Relaxed structures from a DFT study of interstitial Cu at the threading mixed (a+c) dislocation in GaN (P63mc)

They can include metastable forms and reference structures, such as a clean host or a free molecule. Learned potentials proposed many of the starting structures, and made any amorphous part.

The defect in the dipole's cell (CuGa336N336, charge +1), relaxed in r2SCAN:
673
Lattice="19.2073 -19.3712 2.4399 18.9034 19.3712 -3.2153 0 0 10.3674" pbc="T T T"
N 21.715 9.214 -1.77
N 16.961 11.997 -1.831
N 23.347 11.992 -1.784
N 20.183 11.981 -1.737
N 15.567 14.847 -1.737
N 18.786 14.76 -1.623
N 21.953 14.759 -1.617
Ga 28.04 7.45 -1.513
Ga 13.673 10.161 -1.549
Ga 26.453 10.162 -1.373
N 20.658 17.537 -1.403
N 17.491 17.581 -1.387
Ga 16.9 10.112 -1.258
Ga 15.354 12.946 -1.271
Ga 24.912 7.425 -1.204
Ga 23.306 10.156 -1.174
Ga 24.949 12.915 -1.179
Ga 26.614 4.72 -1.135
Ga 18.548 7.347 -1.136
Ga 21.758 7.387 -1.084
Ga 20.124 10.127 -1.136
Ga 18.598 12.891 -1.096
Ga 21.793 12.904 -1.072
Ga 20.328 4.613 -0.917
Ga 23.502 4.652 -0.946
Ga 17.267 15.708 -0.94
Ga 20.412 15.674 -0.907
Ga 28.585 2.094 -0.802
Ga 25.436 1.929 -0.713
Ga 19.128 18.463 -0.674
Ga 35.348 0.98 -0.598
Ga 32.204 1.251 -0.59
Ga 19.129 1.825 -0.633
Ga 22.284 1.871 -0.647
Ga 30.289 -0.511 -0.489
Ga 24.173 -0.878 -0.354
Ga 27.282 -0.763 -0.384
N 32.57 4.782 -0.379
N 7.084 4.644 -0.278
Ga 12.849 0.539 -0.129
Ga 34.17 3.784 -0.105
N 10.357 4.579 -0.111
N 8.863 7.401 -0.066
Ga 29.122 -3.457 -0.048
Ga 9.887 0.843 0.034
Ga 6.742 0.914 0.047
Ga 3.582 0.923 0.067
N 10.527 10.219 0.094
N 12.12 7.327 0.221
Ga 16.776 -3.8 0.305
Ga 5.45 3.698 0.269
Ga 8.658 3.666 0.334
N 29.547 4.807 0.257
N 13.719 4.409 0.403
N 27.977 7.473 0.427
N 13.739 10.159 0.426
Ga 7.21 6.471 0.452
Ga 11.929 3.574 0.559
Ga 10.427 6.413 0.64
N 15.332 7.277 0.595
N 26.407 10.184 0.571
Ga 31.211 -6.332 0.685
N 12.199 -4.774 0.719
Ga 31.185 4.103 0.702
N 24.89 7.42 0.741
N 16.927 10.115 0.709
N 15.411 12.969 0.703
Ga 15.39 -6.589 0.824
N 26.588 4.695 0.807
N 18.567 7.328 0.827
N 20.122 10.132 0.821
N 23.282 10.167 0.776
N 24.902 12.948 0.77
N 10.642 -7.439 0.879
N 17.125 4.503 0.924
Ga 29.603 6.613 0.877
N 21.759 7.375 0.869
Ga 12.081 9.2 0.868
N 18.596 12.916 0.865
N 21.764 12.929 0.881
N 20.356 4.581 1.042
N 23.513 4.628 1.005
Ga 13.674 6.284 1.021
N 17.232 15.735 1.018
N 20.372 15.71 1.048
N 33.552 -1.588 1.074
N 28.647 2.019 1.148
Ga 28.019 9.277 1.057
Ga 13.755 11.991 1.103
N 7.555 -7.389 1.236
Ga 13.84 -4.064 1.178
N 25.471 1.895 1.244
Ga 15.293 9.152 1.203
Ga 12.274 -6.585 1.328
N 9.23 -4.667 1.266
N 32.254 1.334 1.349
N 16.005 1.638 1.345
N 19.158 1.781 1.325
N 22.317 1.837 1.31
Ga 26.5 6.538 1.309
Ga 24.883 9.25 1.342
N 19.08 18.501 1.279
N 30.296 -0.518 1.43
N 35.386 1.058 1.361
Ga 28.189 3.848 1.396
Ga 16.956 6.393 1.407
Ga 18.524 9.189 1.417
Ga 16.973 11.958 1.385
Ga 23.355 11.989 1.45
Ga 10.692 -9.241 1.495
N 6.175 -4.609 1.502
Cu 31.044 -3.586 1.544
Ga 33.478 -3.411 1.516
Ga 20.191 6.447 1.549
Ga 23.37 6.482 1.516
Ga 21.725 9.222 1.462
Ga 20.183 11.968 1.49
Ga 15.645 14.758 1.533
N 11.204 -1.986 1.561
N 21.057 -0.963 1.642
N 24.204 -0.914 1.6
N 27.297 -0.785 1.561
Ga 15.601 3.509 1.583
Ga 18.785 14.737 1.613
Ga 21.943 14.743 1.616
N 8.068 -1.849 1.687
N 14.758 -1.364 1.697
N 17.889 -1.057 1.711
Ga 18.805 3.651 1.739
Ga 25.124 3.748 1.672
Ga 9.168 -6.505 1.778
Ga 10.834 -3.823 1.847
N 4.914 -1.831 1.773
Ga 35.215 -0.799 1.81
N 12.831 0.57 1.8
Ga 21.989 3.701 1.76
N 34.143 3.868 1.829
Ga 17.486 17.549 1.845
Ga 20.64 17.518 1.829
N 22.989 -3.708 1.913
N 26.157 -3.658 1.929
N 29.169 -3.377 1.896
Ga 32.11 -0.562 1.928
N 19.849 -3.75 2.001
N 3.608 0.946 2.022
N 6.767 0.942 2.001
N 9.902 0.885 1.984
Ga 23.95 0.96 2.024
Ga 27.126 1.084 1.969
Ga 30.38 1.542 2.036
N 23.075 -14.723 2.129
N 24.802 -6.458 2.138
Ga 7.779 -3.707 2.138
Ga 17.661 0.829 2.095
Ga 20.792 0.912 2.063
N 19.905 -14.721 2.201
N 24.829 -11.967 2.247
N 23.264 -9.227 2.246
N 21.61 -6.49 2.168
N 16.757 -3.884 2.242
Ga 14.651 0.577 2.244
Ga 33.864 2.02 2.153
N 5.475 3.723 2.227
N 21.629 -11.981 2.268
N 20.087 -9.25 2.349
N 26.485 -9.193 2.302
N 28.055 -6.376 2.281
Ga 4.657 -3.69 2.268
Ga 25.834 -1.772 2.332
Ga 28.942 -1.546 2.301
N 8.691 3.702 2.296
N 16.783 -14.661 2.395
N 18.473 -11.972 2.432
N 18.463 -6.542 2.359
Ga 19.535 -1.884 2.423
Ga 22.685 -1.836 2.357
Ga 12.879 -1.403 2.402
Ga 9.714 -1.001 2.387
N 7.233 6.49 2.411
Ga 16.381 -2.037 2.523
Ga 3.375 -0.918 2.509
Ga 6.537 -0.928 2.46
N 11.965 3.601 2.518
N 31.056 3.743 2.514
Ga 19.623 -18.446 2.552
N 16.932 -9.26 2.612
Ga 24.613 -4.583 2.628
N 10.465 6.433 2.606
Ga 21.483 -15.68 2.736
N 15.333 -11.939 2.75
N 31.401 -6.308 2.717
Ga 21.46 -4.625 2.667
Ga 27.844 -4.472 2.718
Ga 11.568 1.701 2.715
Ga 8.393 1.82 2.729
Ga 5.227 1.855 2.721
Ga 23.224 -7.374 2.821
N 15.333 -6.562 2.762
Ga 18.371 -4.687 2.843
Ga 2.066 1.854 2.752
N 29.543 6.536 2.815
N 12.122 9.197 2.841
Ga 18.343 -15.671 2.853
Ga 20.062 -12.917 2.944
Ga 23.223 -12.905 2.852
Ga 21.691 -10.154 2.929
Ga 24.869 -10.123 2.899
Ga 20.077 -7.413 2.936
Ga 26.431 -7.321 2.864
Ga 7.104 4.616 2.944
Ga 32.666 4.677 2.871
Ga 28.08 -10.109 3.027
N 13.784 -9.242 3.005
N 13.721 -3.777 2.996
N 13.735 6.298 2.999
N 27.97 9.241 2.997
Ga 18.547 -10.164 3.113
Ga 29.68 -7.26 3.13
Ga 10.362 4.532 3.102
Ga 8.848 7.377 3.149
N 13.746 12.047 3.071
Ga 16.938 -12.885 3.18
N 12.203 -11.896 3.196
Ga 16.96 -7.443 3.225
N 15.318 9.164 3.174
N 12.212 -6.528 3.268
Ga 15.309 -4.723 3.319
N 28.094 3.739 3.338
N 26.447 6.487 3.252
N 24.855 9.231 3.288
Ga 10.484 10.18 3.301
Ga 15.41 -10.144 3.443
N 10.636 -9.207 3.436
N 33.348 -3.496 3.417
N 16.981 6.377 3.373
Ga 12.08 7.293 3.431
N 18.534 9.191 3.378
N 21.717 9.213 3.414
N 16.976 11.987 3.351
N 20.186 11.98 3.447
N 23.348 11.993 3.399
N 15.536 3.521 3.52
Ga 29.691 4.746 3.505
N 20.181 6.425 3.506
N 23.338 6.448 3.467
N 15.551 14.825 3.476
Ga 13.83 -12.799 3.593
Ga 31.784 -4.619 3.621
N 25.066 3.683 3.619
Ga 13.755 4.414 3.64
N 18.769 14.763 3.571
N 21.947 14.76 3.569
Ga 13.836 -7.447 3.664
N 9.107 -6.463 3.721
N 18.764 3.621 3.697
N 21.943 3.656 3.714
Ga 28.04 7.449 3.671
Ga 13.688 10.14 3.651
N 10.737 -3.737 3.782
N 35.164 -0.794 3.757
Ga 15.299 7.279 3.809
Ga 26.454 10.162 3.811
N 20.653 17.536 3.784
N 17.481 17.569 3.8
Ga 12.264 -10.106 3.864
N 32.112 -0.586 3.857
N 27.087 0.984 3.931
Ga 16.907 10.105 3.93
Ga 15.369 12.922 3.927
Ga 12.349 -4.729 3.966
N 17.615 0.788 4.044
N 20.745 0.862 4.017
N 23.9 0.901 3.98
N 30.306 1.353 3.971
Ga 18.551 7.344 4.049
Ga 24.913 7.424 3.98
Ga 20.126 10.127 4.049
Ga 23.307 10.156 4.01
Ga 24.949 12.915 4.005
Ga 10.71 -7.417 4.124
N 7.711 -3.657 4.083
N 33.855 2.087 4.102
Ga 17.081 4.551 4.139
Ga 26.616 4.717 4.05
Ga 21.76 7.386 4.1
Ga 18.6 12.891 4.091
Ga 21.793 12.904 4.113
N 4.603 -3.649 4.218
N 14.615 0.549 4.176
Ga 23.506 4.648 4.239
N 22.65 -1.889 4.311
N 25.82 -1.837 4.288
N 28.98 -1.749 4.264
Ga 33.535 -1.667 4.335
N 12.824 -1.325 4.337
N 9.654 -0.948 4.346
Ga 20.332 4.611 4.267
Ga 17.216 15.699 4.258
Ga 20.399 15.673 4.28
N 19.491 -1.939 4.377
N 6.478 -0.88 4.415
Ga 28.596 2.088 4.386
N 19.65 -18.414 4.508
Ga 7.583 -7.387 4.478
Ga 9.262 -4.692 4.511
N 16.382 -2.116 4.473
N 3.321 -0.877 4.462
Ga 22.292 1.868 4.537
Ga 25.45 1.918 4.475
Ga 19.115 18.457 4.511
N 21.423 -4.666 4.618
N 24.619 -4.619 4.586
Ga 35.369 0.998 4.598
Ga 32.215 1.261 4.598
Ga 15.983 1.712 4.569
Ga 19.133 1.823 4.551
N 21.501 -15.656 4.689
Ga 6.172 -4.624 4.74
N 27.921 -4.54 4.697
Ga 30.323 -0.516 4.69
N 11.504 1.788 4.673
N 2.015 1.892 4.705
N 5.181 1.894 4.675
N 8.353 1.869 4.685
N 18.35 -15.632 4.801
N 23.233 -12.889 4.806
N 23.208 -7.388 4.776
N 26.441 -7.341 4.828
N 18.299 -4.745 4.787
Ga 11.153 -2.073 4.795
Ga 24.2 -0.883 4.831
Ga 27.345 -0.803 4.811
N 32.566 4.778 4.805
N 20.055 -12.899 4.893
N 21.678 -10.151 4.88
N 24.877 -10.121 4.856
N 20.035 -7.433 4.883
Ga 8.039 -1.882 4.915
Ga 14.731 -1.284 4.935
Ga 17.872 -0.996 4.933
Ga 21.041 -0.925 4.87
N 7.084 4.641 4.905
N 28.106 -10.112 4.991
Ga 4.89 -1.852 5.003
N 16.907 -12.862 5.122
N 18.512 -10.164 5.057
N 29.723 -7.293 5.096
Ga 22.985 -3.675 5.14
Ga 26.185 -3.622 5.143
Ga 12.851 0.539 5.055
Ga 34.172 3.79 5.079
N 10.358 4.577 5.073
N 8.859 7.391 5.115
N 16.892 -7.475 5.167
Ga 19.844 -3.711 5.234
Ga 9.889 0.842 5.217
Ga 6.745 0.914 5.231
Ga 18.123 -17.486 5.272
N 15.193 -4.816 5.256
Ga 3.587 0.924 5.252
N 10.515 10.193 5.271
Ga 19.962 -14.748 5.436
Ga 23.113 -14.748 5.358
N 15.352 -10.166 5.384
Ga 21.611 -6.463 5.4
Ga 24.787 -6.431 5.364
N 31.387 -4.428 5.436
Ga 29.486 -3.553 5.361
N 29.547 4.801 5.444
N 12.119 7.323 5.405
N 13.756 -12.853 5.533
Ga 21.66 -11.988 5.501
Ga 24.837 -11.976 5.473
Ga 23.268 -9.215 5.476
Ga 26.467 -9.192 5.523
Ga 28.016 -6.387 5.492
Ga 16.782 -3.8 5.489
Ga 5.451 3.697 5.453
Ga 8.659 3.665 5.517
Ga 16.86 -14.703 5.636
Ga 20.113 -9.239 5.586
N 13.761 -7.483 5.603
Ga 18.486 -6.512 5.599
N 13.722 4.408 5.589
Ga 7.207 6.466 5.635
N 27.977 7.471 5.611
N 13.724 10.175 5.622
Ga 18.524 -11.986 5.671
Ga 11.93 3.573 5.742
N 12.2 -10.14 5.803
Ga 10.427 6.411 5.823
N 15.33 7.283 5.781
N 26.406 10.184 5.755
Ga 16.978 -9.27 5.854
N 12.2 -4.774 5.903
Ga 31.183 4.094 5.894
N 24.89 7.418 5.925
N 16.922 10.122 5.894
N 15.38 12.962 5.89
Ga 15.396 -11.976 5.992
Ga 15.392 -6.589 6.007
Ga 31.283 -6.367 5.951
N 26.59 4.69 5.992
N 18.566 7.331 6.011
N 20.119 10.134 6.006
N 23.281 10.167 5.96
N 18.582 12.915 6.049
N 24.9 12.948 5.954
N 10.642 -7.439 6.063
N 17.125 4.505 6.109
Ga 29.602 6.609 6.061
N 21.759 7.375 6.053
Ga 12.077 9.198 6.052
N 21.758 12.929 6.065
Ga 13.841 -9.271 6.249
N 20.358 4.582 6.226
N 23.517 4.624 6.189
Ga 13.674 6.286 6.204
Ga 28.018 9.275 6.24
N 17.147 15.723 6.21
N 20.343 15.706 6.233
N 33.513 -1.659 6.272
N 28.65 2.008 6.335
Ga 13.694 12.046 6.277
Ga 12.27 -11.934 6.439
N 7.555 -7.389 6.42
Ga 13.841 -4.064 6.361
N 25.485 1.879 6.432
Ga 15.282 9.167 6.385
Ga 12.275 -6.585 6.512
N 9.23 -4.667 6.45
Ga 33.207 -3.539 6.531
N 32.251 1.318 6.536
N 16.006 1.64 6.529
N 19.16 1.782 6.509
N 22.322 1.835 6.494
Ga 26.5 6.534 6.492
Ga 24.882 9.249 6.525
N 19.058 18.494 6.463
N 30.303 -0.539 6.613
N 35.375 1.028 6.554
Ga 28.188 3.838 6.583
Ga 16.954 6.397 6.591
Ga 18.518 9.194 6.6
Ga 21.723 9.223 6.645
Ga 16.948 11.973 6.569
Ga 23.351 11.99 6.633
Ga 15.458 14.794 6.645
Ga 10.692 -9.241 6.679
N 6.173 -4.609 6.687
N 11.204 -1.986 6.744
Ga 20.191 6.449 6.733
Ga 23.37 6.48 6.7
Ga 20.173 11.972 6.673
N 21.064 -0.963 6.825
N 24.22 -0.921 6.785
N 27.348 -0.845 6.755
Ga 15.598 3.511 6.764
Ga 18.732 14.74 6.784
Ga 21.925 14.745 6.797
N 8.068 -1.849 6.871
N 14.759 -1.363 6.88
N 17.892 -1.056 6.894
Ga 18.805 3.652 6.922
Ga 21.991 3.699 6.943
Ga 25.129 3.738 6.854
Ga 9.168 -6.505 6.962
Ga 10.834 -3.823 7.03
N 4.912 -1.831 6.957
Ga 35.176 -0.847 6.992
N 12.831 0.57 6.984
N 34.143 3.861 7.012
Ga 17.451 17.539 7.018
Ga 20.624 17.516 7.009
N 23.003 -3.709 7.094
N 26.193 -3.67 7.097
Ga 32.11 -0.587 7.112
Ga 27.143 1.046 7.146
N 18.07 -17.448 7.224
N 19.855 -3.749 7.184
N 3.607 0.945 7.206
N 6.767 0.942 7.185
N 9.902 0.885 7.168
Ga 20.794 0.912 7.246
Ga 23.955 0.955 7.207
Ga 30.368 1.496 7.215
N 23.076 -14.723 7.312
N 24.803 -6.462 7.322
Ga 7.778 -3.708 7.322
N 29.46 -3.566 7.319
Ga 17.662 0.83 7.278
Ga 33.859 2.011 7.335
N 19.908 -14.718 7.385
N 24.826 -11.971 7.43
N 23.262 -9.228 7.429
N 21.611 -6.489 7.351
N 16.76 -3.883 7.425
Ga 14.652 0.577 7.428
N 5.474 3.721 7.41
N 21.63 -11.98 7.451
N 20.087 -9.249 7.533
N 26.478 -9.205 7.484
N 18.464 -6.541 7.542
N 28.042 -6.424 7.454
Ga 4.653 -3.69 7.453
Ga 22.691 -1.838 7.538
Ga 25.848 -1.786 7.514
Ga 29.012 -1.648 7.471
N 8.69 3.701 7.48
N 16.786 -14.657 7.579
N 18.473 -11.97 7.615
Ga 19.538 -1.884 7.605
Ga 12.88 -1.403 7.586
Ga 9.714 -1.001 7.57
Ga 6.536 -0.928 7.644
N 7.229 6.485 7.595
Ga 19.633 -18.442 7.738
Ga 16.383 -2.037 7.706
Ga 3.371 -0.92 7.694
N 11.965 3.601 7.702
N 31.06 3.747 7.705
N 16.931 -9.259 7.795
Ga 21.466 -4.624 7.848
Ga 24.623 -4.587 7.804
N 10.463 6.432 7.79
Ga 21.485 -15.679 7.92
N 15.332 -11.94 7.934
N 15.333 -6.561 7.946
N 31.327 -6.338 7.894
Ga 27.835 -4.524 7.862
Ga 11.568 1.701 7.898
Ga 8.393 1.819 7.913
Ga 2.062 1.851 7.936
Ga 5.225 1.853 7.905
Ga 18.348 -15.665 8.039
Ga 23.222 -12.907 8.036
Ga 23.221 -7.374 8.005
Ga 18.373 -4.686 8.026
N 29.543 6.538 7.998
N 12.111 9.199 8.026
Ga 20.063 -12.915 8.128
Ga 21.69 -10.154 8.113
Ga 24.864 -10.13 8.082
Ga 20.077 -7.412 8.12
Ga 26.42 -7.337 8.053
Ga 7.102 4.612 8.128
Ga 32.669 4.678 8.055
Ga 28.072 -10.124 8.209
N 13.783 -9.242 8.189
N 13.721 -3.776 8.178
N 13.733 6.3 8.182
N 27.97 9.242 8.181
Ga 18.547 -10.163 8.296
Ga 29.651 -7.299 8.31
Ga 10.362 4.531 8.286
Ga 8.843 7.37 8.333
N 13.703 12.089 8.252
Ga 16.938 -12.883 8.365
N 12.201 -11.897 8.38
Ga 16.96 -7.442 8.409
Ga 31.258 -4.435 8.434
N 26.446 6.488 8.436
N 15.306 9.177 8.356
N 12.212 -6.527 8.451
Ga 15.31 -4.723 8.502
N 33.085 -3.569 8.479
N 28.092 3.743 8.522
N 24.854 9.232 8.471
Ga 10.464 10.169 8.488
Ga 15.409 -10.144 8.626
N 10.635 -9.208 8.619
N 16.977 6.382 8.556
N 23.336 6.45 8.65
Ga 12.078 7.295 8.614
N 18.528 9.196 8.561
N 15.534 3.523 8.702
Ga 29.692 4.747 8.686
N 20.178 6.428 8.689
Ga 13.828 -12.801 8.776
Ga 13.836 -7.446 8.847
N 25.062 3.689 8.799
Ga 13.753 4.415 8.822
N 9.106 -6.463 8.905
N 35.113 -0.826 8.938
N 18.761 3.623 8.88
N 21.939 3.658 8.896
Ga 12.263 -10.107 9.048
N 10.735 -3.737 8.965
N 32.075 -0.595 9.049
Ga 15.294 7.287 8.989
Ga 12.349 -4.728 9.149
N 27.066 0.999 9.104
N 17.611 0.79 9.227
N 20.738 0.863 9.199
N 23.889 0.905 9.162
N 30.289 1.348 9.15
Ga 10.709 -7.417 9.308
N 7.707 -3.657 9.268
N 33.843 2.081 9.283
Ga 17.078 4.554 9.321
N 4.592 -3.65 9.403
N 28.899 -1.697 9.414
N 14.612 0.55 9.36
N 22.629 -1.889 9.491
N 25.781 -1.838 9.469
Ga 33.463 -1.745 9.465
N 12.822 -1.324 9.521
N 9.651 -0.948 9.529
N 19.482 -1.939 9.559
N 3.311 -0.879 9.647
N 6.473 -0.88 9.599
N 19.646 -18.42 9.693
Ga 7.581 -7.387 9.661
Ga 9.26 -4.692 9.694
N 16.377 -2.116 9.656
N 21.398 -4.671 9.798
N 24.551 -4.631 9.76
N 27.698 -4.594 9.811
Ga 15.98 1.714 9.752
N 21.499 -15.659 9.873
Ga 6.166 -4.623 9.923
N 11.502 1.789 9.856
N 2.008 1.89 9.889
N 5.178 1.894 9.86
N 8.351 1.87 9.869
N 18.347 -15.641 9.987
N 23.229 -12.893 9.99
N 24.868 -10.129 10.04
N 23.194 -7.396 9.959
N 26.414 -7.358 10.017
N 18.289 -4.747 9.97
Ga 11.151 -2.072 9.978
N 20.053 -12.903 10.077
N 21.672 -10.155 10.063
N 20.028 -7.436 10.067
Ga 8.036 -1.882 10.098
Ga 14.728 -1.284 10.118
Ga 17.866 -0.995 10.117
Ga 21.029 -0.922 10.053
N 18.509 -10.166 10.241
N 28.093 -10.127 10.174
Ga 4.884 -1.852 10.186
N 16.906 -12.866 10.306
N 29.663 -7.333 10.283
N 30.867 -4.529 10.288
Ga 22.948 -3.675 10.325
Ga 26.08 -3.627 10.337
N 16.889 -7.476 10.351
N 15.189 -4.816 10.439
Ga 19.829 -3.711 10.418
Ga 18.113 -17.5 10.455
Ga 23.111 -14.751 10.542
Ga 24.768 -6.437 10.547
Ga 19.959 -14.753 10.62
N 15.351 -10.166 10.567
Ga 21.602 -6.465 10.584
N 13.758 -12.852 10.716
Ga 21.657 -11.992 10.685
Ga 24.834 -11.981 10.657
Ga 23.263 -9.22 10.66
Ga 26.457 -9.202 10.707
Ga 27.977 -6.386 10.679
Ga 16.859 -14.707 10.82
Ga 20.11 -9.242 10.77
N 13.76 -7.484 10.787
Ga 18.482 -6.513 10.783
Ga 18.523 -11.988 10.855
N 12.2 -10.14 10.987
Ga 16.977 -9.27 11.037
Ga 15.396 -11.976 11.175
Ga 13.84 -9.272 11.433
Ga 12.27 -11.934 11.622
N 18.056 -17.459 12.406
